Relaxed structures: ScAl2As3

The amount of Pb in ScAl2As3 was varied, by putting it in place of one Al atom in cells of 24 and 12 atoms. In each cell the atoms and the lattice relaxed.

Pb substituting for Al in ScAl2As3 (P-6m2), 12.5% Pb, relaxed in PBEsol (GPAW):
{"group": "P3m1", "cell": {"a": 7.57, "c": 9.407}, "sites": [["Al", "1a", 0, 0, 0.1586], ["Al", "3d", 0.0011, 0.5006, 0.843], ["Al", "3d", 0.503, 0.006, 0.1638], ["As", "1b", "1/3", "2/3", 0.3156], ["As", "1b", "1/3", "2/3", 0.6874], ["As", "1c", "2/3", "1/3", 0.002], ["As", "3d", 0.1728, 0.3455, 0.0104], ["As", "3d", 0.3304, 0.1652, 0.3146], ["As", "3d", 0.3622, 0.1811, 0.6747], ["Pb", "1a", 0, 0, 0.8301], ["Sc", "1a", 0, 0, 0.4951], ["Sc", "3d", 0.0029, 0.5014, 0.4972]]}

Pb substituting for Al in ScAl2As3 (P-6m2), 25% Pb, relaxed in PBEsol (GPAW):
12
Lattice="3.7894 0 0 -1.8947 3.2818 0 0 0 19.459" pbc="T T T"
Al 1.895 1.094 1.378
As 0 2.188 2.799
Sc 1.895 1.094 4.511
As 0 2.188 6.12
Pb 1.895 1.094 8.088
As 0 0 10.259
Al 1.895 1.094 11.603
As 0 2.188 13.118
Sc 1.895 1.094 14.794
As 0 2.188 16.513
Al 1.895 1.094 17.925
As 0 0 19.376
